Relaxed structures: amorphous Zr35Hf34Y31 oxynitride with 49% N

A learned potential made each cell by melting and quenching, and DFT then relaxed it at 0 K.

A cell of the glass, with its volume free (Hf13N29O30Y13Zr14), relaxed in r2SCAN+rVV10:
99
Lattice="11.0803 0 0 0 11.0803 0 0 0 11.0803" pbc="T T T"
Y 1.931 0.573 0.01
O 6.953 6.563 0.08
O 0.967 8.196 0.121
Hf 4.831 6.561 0.52
O 8.311 3.608 0.683
N 8.023 0.94 0.82
Hf 8.361 7.761 0.767
Zr 4.82 9.73 0.929
N 2.854 5.778 0.968
Hf 0.524 5.648 1.082
O 5.318 0.872 1.225
N 5.355 4.516 1.263
O 2.742 2.532 1.465
Hf 9.52 10.957 1.65
N 9.729 6.587 1.68
N 3.053 10.445 1.739
Y 2.267 8.298 1.918
Y 6.674 2.527 1.989
O 10.972 4.039 2.032
N 4.99 7.918 2.066
O 8.344 9.28 2.117
O 0.007 1.112 2.301
Zr 1.213 2.615 2.721
Zr 3.785 4.495 2.706
O 0.265 9.4 2.791
Zr 8.741 4.914 2.945
O 1.124 6.652 2.896
Zr 4.013 0.758 3.032
O 4.798 2.762 3.529
Zr 10.539 7.644 3.477
O 9.167 0.177 3.734
N 7.926 3.076 3.728
N 7.104 5.902 3.686
N 5.574 10.69 3.768
Hf 5.246 7.169 3.945
O 1.984 4.029 3.979
Hf 7.541 9.961 4.029
N 2.257 1.339 4.152
Y 0.44 11.039 4.271
N 4.334 5.394 4.401
N 9.713 5.808 4.49
O 6.667 8.34 4.909
O 9.256 8.649 4.859
Y 6.193 4.09 4.967
N 3.919 8.422 5.029
Zr 8.47 1.588 5.126
Y 0.743 5.428 5.32
Zr 8.078 6.814 5.417
N 0.752 7.644 5.457
Hf 2.928 2.935 5.611
Hf 5.288 9.794 5.886
N 7.388 10.967 5.855
N 10.177 1.752 6.186
O 0.826 10.21 6.245
Zr 2.45 8.648 6.381
O 7.643 3.011 6.492
O 6.435 5.885 6.535
N 2.237 4.515 6.683
Hf 10.438 8.56 6.687
N 4.715 2.989 6.782
O 1.905 1.879 7.044
N 3.711 10.224 7.151
Y 4.184 5.474 7.342
N 8.922 7.311 7.258
O 10.717 4.698 7.363
Zr 0.271 0.72 7.675
Hf 9.388 3.234 7.667
N 6.116 8.86 7.684
O 3.356 7.577 7.918
Hf 6.351 2.561 8.019
O 9.977 10.173 8.026
Y 7.756 10.422 8.011
O 5.802 0.643 8.321
Y 3.566 1.095 8.267
O 0.485 7.912 8.378
Zr 1.319 3.849 8.523
Y 7.003 6.949 8.467
N 8.191 4.583 8.89
Zr 4.535 9.292 8.902
N 10.746 2.364 8.952
Y 9.994 6.192 8.973
N 8.061 1.505 9.092
O 2.974 4.938 9.115
O 1.432 10.75 9.098
O 5.366 5.719 9.462
O 2.39 2.343 9.735
Y 2.183 6.951 9.739
Zr 10.869 9.373 9.909
N 5.703 2.841 9.993
N 0.548 5.235 10.142
N 9.164 8.198 10.098
O 4.03 11.037 10.149
O 6.322 9.857 10.401
Hf 6.346 0.818 10.479
Hf 9.345 1.959 10.549
Zr 6.937 4.5 10.535
N 3.934 8.244 10.688
Y 3.724 3.736 10.75
N 10.549 0.088 10.96

A cell of the glass, with its volume free (Hf15N30O31Y12Zr14), relaxed in r2SCAN+rVV10:
102
Lattice="11.2505 0 0 0 11.2505 0 0 0 11.2505" pbc="T T T"
O 5.999 3.295 0.007
Y 10.456 8.9 0.128
N 8.568 3.992 0.252
N 0.194 5.328 0.641
O 6.233 8.822 0.648
N 3.71 0.651 0.947
O 3.501 9.129 0.873
Hf 7.47 2.268 1.152
O 3.428 6.221 1.202
O 6.533 6.212 1.154
Zr 10.973 1.294 1.276
Zr 2.021 4.563 1.272
O 9.027 7.052 1.37
N 6.937 0.279 1.502
N 1.232 0.026 1.729
O 9.914 10.401 1.711
N 0.599 8.32 1.784
Hf 8.16 5.092 1.888
O 3.495 3.331 2.138
O 9.162 1.883 2.199
N 0.825 2.795 2.234
Hf 2.65 7.816 2.211
Y 5.013 10.592 2.178
Zr 10.888 6.476 2.367
Hf 2.57 1.497 2.584
Zr 6.219 7.683 2.638
N 6.852 3.695 2.683
O 1.635 5.916 2.93
Zr 8.35 11 3.001
Hf 0.23 9.964 3.126
N 9.628 4.849 3.35
N 7.166 9.296 3.275
N 4.691 1.267 3.498
Hf 5.009 3.357 3.481
N 4.386 8.009 3.579
O 2.112 9.447 3.697
O 10.598 0.731 3.827
Zr 10.646 3.005 3.792
O 6.538 6.267 4.164
O 11.224 7.263 4.288
O 2.068 1.252 4.516
O 3.753 4.75 4.559
O 9.912 9.631 4.669
N 7.597 0.314 4.885
Y 7.731 4.324 4.978
Hf 4.636 6.375 5.118
Y 1.347 5.669 5.156
Zr 5.599 0.989 5.258
N 5.898 3.084 5.373
N 0.574 3.555 5.415
Zr 3.253 9.225 5.35
O 9.267 2.793 5.528
Y 7.037 9.435 5.472
Y 9.654 0.508 5.818
Hf 9.98 7.756 5.803
N 5.014 10.218 5.955
N 2.969 7.282 6.087
Zr 1.801 2.102 6.261
O 3.979 1.624 6.587
N 10.657 5.865 6.6
N 8.053 7.809 6.676
O 2.265 10.419 6.694
Hf 4.728 3.531 7.033
Hf 10.273 3.853 7.034
N 5.211 5.663 7.007
O 8.12 4.803 7.148
O 0.023 1.699 7.38
N 2.656 3.833 7.508
N 10.617 8.522 7.53
O 8.837 10.864 7.649
Hf 6.967 6.333 7.817
Y 4.056 11.114 7.997
Y 3.131 6.14 8.168
Y 1.271 9.411 8.32
Hf 8.709 8.956 8.413
Zr 10.911 6.618 8.55
O 5.718 2.83 8.601
O 9.256 3.064 8.765
O 0.121 4.522 8.853
O 1.447 7.276 8.97
Y 9.87 0.904 9.262
N 6.818 8.351 9.255
N 2.721 1.158 9.423
Hf 1.808 2.97 9.354
N 3.191 9.586 9.434
Hf 7.422 3.461 9.579
N 6.941 5.515 9.718
O 4.368 6.838 9.791
N 9.443 7.384 9.807
O 5.46 10.991 9.825
O 9.003 10.146 10.195
O 0.423 10.356 10.152
Zr 4.77 8.71 10.281
N 7.859 1.458 10.427
Y 4.531 1.867 10.586
N 2.986 3.94 10.641
N 0.068 2.192 10.655
Zr 10.44 4.057 10.69
Hf 7.61 7.144 10.762
Zr 7.199 10.81 10.808
Zr 2.364 10.807 11.069
Y 4.911 5.215 11.156

A cell of the glass, with its volume free (Hf13N28O30Y12Zr14), relaxed in r2SCAN+rVV10:
97
Lattice="11.0142 0 0 0 11.0142 0 0 0 11.0142" pbc="T T T"
Hf 8.218 11.002 0.085
N 8.692 5.07 0.376
N 1.944 7.92 0.388
O 6.122 4.114 0.578
N 10.253 8.161 0.603
N 0.429 4.928 0.694
O 1.585 10.64 0.952
O 3.585 1.517 1.065
N 4.871 9.224 1.21
Hf 0.596 6.729 1.436
Y 0.163 1.223 1.488
O 9.095 2.192 1.504
Zr 6.909 5.792 1.503
Y 2.292 3.799 1.72
Hf 3.608 7.477 1.742
Y 5.531 2.304 1.777
Zr 3.429 10.557 1.816
Hf 9.702 4.192 1.878
N 7.814 10.257 1.984
Y 9.605 8.947 2.619
O 4.208 3.733 2.666
O 2.38 6.023 2.663
N 5.323 6.809 2.741
O 7.889 7.503 2.661
O 0.388 3.13 2.776
Hf 6.306 8.779 2.772
N 2.6 8.826 3.049
N 8.03 4.781 3.076
O 10.397 10.948 3.18
Hf 8.364 0.852 3.343
N 10.631 6.411 3.262
O 4.222 0.147 3.58
N 6.56 1.784 3.765
Y 4.267 5.274 4.106
Hf 8.816 6.433 4.291
O 9.155 2.371 4.537
Hf 1.489 7.224 4.479
O 6.078 9.389 4.633
Zr 7.454 3.556 4.67
O 9.363 8.386 4.785
Zr 2.707 10.095 4.762
N 1.554 0.723 4.97
Y 10.87 3.636 5.04
N 8.486 10.907 5.098
Zr 5.597 0.459 5.339
Hf 10.796 10.715 5.323
N 2.066 3.8 5.516
O 5.801 4.5 5.467
N 3.207 6.699 5.538
N 1.01 8.991 5.477
N 8.946 4.877 5.694
N 7.139 7.204 6.049
O 0.561 6.331 6.051
Zr 8.149 9.108 6.304
N 3.983 10.008 6.333
Y 4.946 7.916 6.355
N 4.34 1.768 6.493
Zr 2.187 1.979 6.492
O 7.036 2.402 6.594
Zr 8.71 1.188 6.737
N 10.698 1.703 6.771
Zr 2.263 5.282 6.909
O 6.769 10.64 7.013
N 9.928 9.937 7.135
Hf 5.315 3.432 7.158
Zr 8.026 5.85 7.243
Zr 0.05 8.122 7.327
O 4.188 5.061 7.788
N 9.265 7.265 8.029
O 1.918 3.283 8.235
Hf 3.122 10.027 8.176
O 1.844 0.69 8.413
O 6.958 4.627 8.562
N 4.265 8.253 8.595
N 1.257 6.006 8.693
Y 6.18 0.697 8.839
O 8.505 1.3 8.841
N 1.391 8.916 8.823
Zr 10.834 1.441 8.998
O 5.173 2.721 9.117
O 10.16 3.376 9.32
Zr 2.578 7.276 9.564
O 4.26 10.943 9.552
Hf 0.94 4.295 9.785
Y 3.136 1.933 9.875
Y 5.017 4.977 9.898
O 7.094 9.867 9.905
Y 7.983 3.327 10.136
Y 8.915 6.992 10.254
Zr 5.545 8.526 10.298
N 10.242 0.085 10.611
O 2.985 4.132 10.624
O 1.054 2.243 10.69
Hf 0.579 9.434 10.708
N 6.776 7.028 10.784
O 4.173 6.75 10.883
O 6.857 1.453 10.981

A cell of the glass, with its volume free (Hf13N29O30Y13Zr14), relaxed in r2SCAN+rVV10:
99
Lattice="11.1454 0 0 0 11.1454 0 0 0 11.1454" pbc="T T T"
N 1.78 7.157 0.315
N 8.245 4.346 0.457
O 7.711 10.255 0.526
N 10.593 1.984 0.599
N 9.13 7.22 0.654
N 10.564 9.636 0.722
Y 5.572 9.294 0.82
Zr 2.236 5.199 0.949
O 11.107 5.053 0.975
Hf 3.936 1.808 1.051
O 2.169 3.077 1.076
N 2.31 0.428 1.151
O 5.157 0.204 1.428
Y 2.087 9.348 1.411
Zr 6.72 3.318 1.471
Y 9.474 0.313 1.683
O 7.599 1.64 2.215
Zr 9.103 5.345 2.196
O 3.475 5.918 2.268
Zr 10.137 8.288 2.297
O 4.196 8.783 2.538
N 4.906 2.643 2.706
Y 0.527 2.872 2.735
O 0.902 8.209 3.073
Hf 5.812 0.745 3.323
N 7.187 4.595 3.25
N 10.023 1.397 3.49
O 6.802 9.984 3.545
N 9.942 4.068 3.557
N 9.485 6.804 3.655
O 9.619 9.648 3.705
O 1.486 4.724 3.966
Hf 2.771 6.399 4.041
Zr 8.578 2.65 4.148
Hf 5.592 3.784 4.347
Hf 5.035 9.003 4.336
O 0.958 10.596 4.471
N 4.504 10.966 4.688
O 1.391 2.081 4.79
N 6.495 1.966 4.918
N 3.913 4.919 4.941
Zr 0.14 8.811 5.049
Y 10.871 5.427 5.104
Y 7.796 6.17 5.092
Hf 10.836 0.877 5.211
Zr 8.049 9.454 5.19
N 3.89 7.597 5.329
O 1.204 7.104 5.449
N 6.65 7.983 5.584
Y 2.57 0.21 5.814
Zr 2.505 3.624 5.752
N 9.308 2.293 6.126
N 6.407 4.749 6.117
O 9.639 8.014 6.212
O 9.716 10.618 6.243
O 3.729 2.086 6.396
Hf 5.465 0.889 6.468
Zr 4.832 5.987 6.605
N 7.01 10.601 6.58
O 1.142 9.551 6.723
N 0.87 4.356 6.832
O 9.08 5.303 6.789
Y 2.78 8.238 7.141
O 0.508 1.162 7.217
Hf 8.375 0.734 7.424
N 3.94 10.443 7.532
Zr 10.759 2.929 7.643
Zr 7.561 3.769 7.64
O 3.442 4.608 7.553
N 6.566 1.872 8.008
Zr 9.548 6.988 8.025
Y 6.188 8.967 8.038
N 4.625 7.353 8.251
Y 11.049 10.35 8.314
Hf 1.648 5.028 8.699
O 1.942 7.001 8.706
N 9.101 2.896 8.901
O 6.463 4.734 8.971
N 7.965 7.737 9.016
N 8.874 10.859 9.127
Y 4.62 3.435 9.246
N 10.661 5.557 9.298
O 10.599 8.358 9.288
O 0.831 3.16 9.483
Zr 3.568 10.819 9.491
O 1.463 10.993 9.608
O 5.652 10.396 9.827
O 3.383 1.671 9.998
Hf 3.669 7.112 10.106
Y 6.997 0.864 10.297
N 3.222 5.022 10.267
Y 7.253 6.175 10.486
Hf 8.992 9.184 10.516
Zr 10.003 3.665 10.624
O 3.525 9.151 10.749
Hf 11.046 6.902 10.788
Hf 1.277 1.464 10.896
N 5.645 2.584 11.069
O 5.485 7.221 11.126

A cell of the glass, with its volume free (Hf14N30O31Y12Zr15), relaxed in r2SCAN+rVV10:
102
Lattice="11.2886 0 0 0 11.2886 0 0 0 11.2886" pbc="T T T"
N 11.265 3.812 0.116
N 1.259 7.055 0.051
Zr 4.532 2.783 0.172
Hf 1.811 4.946 0.165
N 8.835 5.01 0.188
N 5.645 1.06 0.332
Y 10.318 6.764 0.346
Y 4.361 7.059 0.265
Y 0.914 1.526 0.493
Zr 4.594 10.659 0.842
O 2.573 3.156 0.976
O 6.499 7.041 0.996
Hf 7.066 5.084 1.137
Zr 7.502 1.065 1.28
O 3.249 8.786 1.26
N 7.494 10.128 1.285
Hf 9.685 3.343 1.447
O 2.685 0.211 1.517
Y 10.003 10.124 1.546
N 9.741 1.24 1.564
N 3.084 5.825 1.644
N 7.584 3.119 1.83
O 0.806 9.3 2.041
N 4.768 2.958 2.433
O 10.593 6.922 2.406
Zr 1.505 7.076 2.491
Zr 3.128 4.213 2.846
Hf 2.563 9.869 3.015
N 4.845 10.482 2.963
O 10.307 3.826 3.217
Hf 6.905 9.989 3.197
O 7.142 0.782 3.289
N 7.03 5.37 3.489
Zr 4.134 1.266 3.633
Zr 6.543 3.309 3.7
O 9.048 10.039 3.707
N 1.419 5.436 3.758
Y 9.408 5.882 3.965
N 2.539 8.077 4.026
N 2.288 2.547 4.206
Y 9.198 1.266 4.293
O 6.273 8.376 4.289
O 4.209 5.11 4.629
N 2.895 11.077 4.629
Hf 0.515 3.821 4.794
Hf 5.916 6.508 4.97
N 5.096 2.245 5.148
O 7.973 2.849 5.085
Zr 2.629 6.511 5.417
O 0.365 10.082 5.414
O 11.075 1.869 5.48
O 10.104 7.387 5.463
Hf 9.722 9.412 5.548
Y 4.459 9.638 5.58
Hf 1.544 0.802 5.722
N 10.166 4.737 5.723
Hf 3.479 3.408 5.789
O 4.382 7.446 6.049
N 9.032 0.118 6.206
N 1.66 4.575 6.355
O 7.884 8.885 6.417
N 6.895 6.037 6.693
Y 8.239 4.076 6.889
Zr 11.029 6.048 6.927
N 2.834 1.761 7.069
N 1.563 7.252 7.074
Hf 1.107 9.277 7.213
N 5.645 10.951 7.279
O 3.04 9.916 7.419
O 4.2 4.09 7.507
Zr 10.211 1.157 7.573
Y 5.279 1.906 7.635
O 10.281 8.95 7.628
Zr 7.608 10.539 7.576
N 0.705 0.114 7.7
Zr 7.894 7.365 7.918
N 9.76 3.019 8.333
O 6.696 3.396 8.304
O 9.374 5.939 8.286
Y 2.181 3.672 8.502
Zr 2.423 0.559 8.778
O 9.162 0.051 8.947
Y 5.488 5.158 8.872
O 0.523 5.352 8.948
Y 4.786 9.438 8.907
N 7.202 9.144 9.018
Hf 1.964 6.964 9.171
O 3.9 7.501 9.338
N 1.058 8.858 9.324
O 3.992 2.088 9.553
O 6.908 6.698 9.601
Hf 10.396 9.81 9.579
O 1.347 1.956 9.717
Zr 10.08 4.379 9.681
N 3.093 5.127 9.971
O 3.232 10.538 10.292
Zr 7.33 8.511 10.984
N 9.461 8.679 11.02
O 5.343 9.12 11.022
O 5.626 4.488 11.128
N 0.164 10.784 11.081
Hf 1.662 9.395 11.252

A cell of the glass, with its volume free (Hf14N29O30Y13Zr13), relaxed in r2SCAN+rVV10:
99
Lattice="11.1235 0 0 0 11.1235 0 0 0 11.1235" pbc="T T T"
N 7.735 1.754 0.052
Zr 3.307 4.745 0.113
N 4.922 6.781 0.066
Zr 8.68 3.514 0.231
O 5.859 10.192 0.258
N 2.733 9.049 0.369
O 0.135 10.552 0.416
O 3.45 0.738 0.839
N 7.651 7.689 0.846
Y 5.311 2.292 0.889
O 10.771 7.914 1.279
O 10.007 5.382 1.492
N 7.223 4.321 1.566
N 2.009 5.829 1.573
N 3.587 3.484 1.685
Hf 0.327 3.704 1.752
Hf 6.355 6.157 1.77
Y 3.525 7.7 2.011
O 1.1 1.844 2.073
Hf 6.132 10.203 2.192
Y 9.897 9.73 2.3
Y 2.48 10.881 2.492
O 5.826 0.971 2.652
N 9.791 2.787 2.736
Hf 0.496 6.639 2.722
O 7.99 10.537 2.8
N 4.653 5.966 2.963
Hf 3.111 4.646 3.189
N 4.486 9.578 3.184
Y 8.704 4.749 3.315
Y 7.826 1.628 3.418
O 0.379 10.753 3.442
N 1.768 8.023 3.495
O 0.962 4.668 3.572
N 7.335 6.565 3.625
Hf 11.079 1.6 3.911
O 3.034 1.01 4.213
O 10.097 6.197 4.294
O 9.731 8.9 4.325
O 7.219 3.491 4.581
Y 5.831 5.284 4.832
N 9.491 0.798 4.934
Y 4.758 11.087 4.985
N 3.661 3.955 5.132
Zr 8.444 7.473 5.119
Zr 2.749 7.884 5.274
O 6.671 0.995 5.385
O 0.475 2.829 5.492
Hf 11.058 10.073 5.504
Y 0.087 4.928 5.678
Zr 2.566 2.232 5.809
O 4.462 6.754 5.75
N 1.048 0.547 6.18
N 1.842 6.25 6.243
O 3.952 9.401 6.208
Hf 8.145 10.88 6.173
O 7.371 5.993 6.4
O 1.268 8.852 6.375
N 7.464 8.968 6.352
Hf 7.235 2.776 6.56
N 9.112 3.636 6.774
O 3.891 1.146 6.92
Zr 3.439 5.206 6.911
O 9.699 7.191 6.942
Zr 10.348 1.624 7.104
Y 5.621 7.986 7.212
N 9.881 10.315 7.223
Y 2.466 10.446 7.523
O 2.487 3.467 7.632
N 8.05 1.204 7.736
N 5.705 3.653 7.662
Hf 8.83 5.419 7.815
O 10.894 5.165 7.962
Y 0.673 7.232 7.986
Hf 8.868 8.689 8.267
N 4.551 6.276 8.358
O 0.237 2.01 8.722
Zr 4.114 2.493 8.801
N 7.424 7.249 8.941
O 1.841 8.76 9.042
N 4.762 9.043 9.144
Zr 6.039 5.121 9.213
Zr 0.882 4.071 9.27
O 2.66 0.499 9.356
Zr 7.257 0.657 9.595
N 1.976 5.865 9.636
O 7.855 9.851 9.63
Hf 3.512 7.443 9.73
N 10.27 7.912 9.685
O 5.261 1.081 9.753
N 8.354 4.898 9.809
O 2.505 3.07 10.178
N 4.971 3.811 10.29
Hf 6.464 8.362 10.373
Zr 3.934 10.495 10.499
Y 1.154 1.35 10.824
Hf 0.745 8.82 10.864
N 10.962 3.381 10.959
Zr 9.175 6.733 11.033
